Relaxed point defects in CaRbAu2As2 (P-3m1)

Each is one defect in a periodic cell, named by the atoms that it adds and removes. Nearby atoms may have rearranged, and its site needn't be the most stable one. Unless it was free, the lattice is the bulk crystal's, which may come from another functional.

One Ca vacancy (As18Au18Ca8Rb9), relaxed in r2SCAN:
53
Lattice="6.5321 -3.7713 -9.5709 0 7.5426 -9.5709 0 0 28.7127" pbc="T T T"
Au 4.358 2.516 -11.562
Au 6.509 -1.325 -11.507
Au 2.107 6.3 -11.507
Ca 4.374 0.041 -9.549
Ca 2.222 3.768 -9.549
Ca 6.518 3.764 -9.544
As 4.361 2.518 -7.452
As 6.511 -1.23 -7.37
As 2.19 6.254 -7.37
Rb 4.33 -0.007 -4.773
Rb 2.158 3.754 -4.773
Rb 6.527 3.769 -4.778
As 4.335 -2.495 -2.093
As 2.167 1.252 -2.13
As 6.506 1.27 -2.125
As 0.006 5.003 -2.093
As 4.353 5 -2.125
Au 4.317 2.493 -1.991
Ca 4.29 -0.015 0.042
Ca 2.132 3.724 0.042
Ca 6.521 3.765 0.026
Au 2.097 1.211 2.014
Au 4.378 -2.489 2.055
Au 6.489 1.259 2.064
As 4.304 2.485 2.136
Au 0.033 5.037 2.055
Au 4.334 4.991 2.064
Rb 0.003 0.002 4.779
Rb 4.326 0.034 4.853
Rb 2.192 3.73 4.853
Rb 6.489 3.747 4.862
Au 2.171 -1.244 7.608
Au 6.528 -1.246 7.566
As 6.503 1.247 7.58
As 2.22 1.282 7.585
Au 0.008 2.503 7.608
As 4.331 5.009 7.58
Au 2.185 6.277 7.566
Au 4.461 2.576 8.295
Ca 4.357 -0.248 9.598
Ca 1.964 3.898 9.598
As 4.456 2.573 10.944
Au 2.299 1.328 11.459
As 6.527 -1.261 11.723
As 2.171 6.284 11.723
As 2.184 -1.21 11.754
As 0.043 2.497 11.754
Rb 4.383 -0.002 14.36
Rb 2.189 3.798 14.36
As 2.164 1.249 17.027
Au 4.371 -2.519 21.024
Au 0.004 5.046 21.024
Au 2.173 1.255 21.141
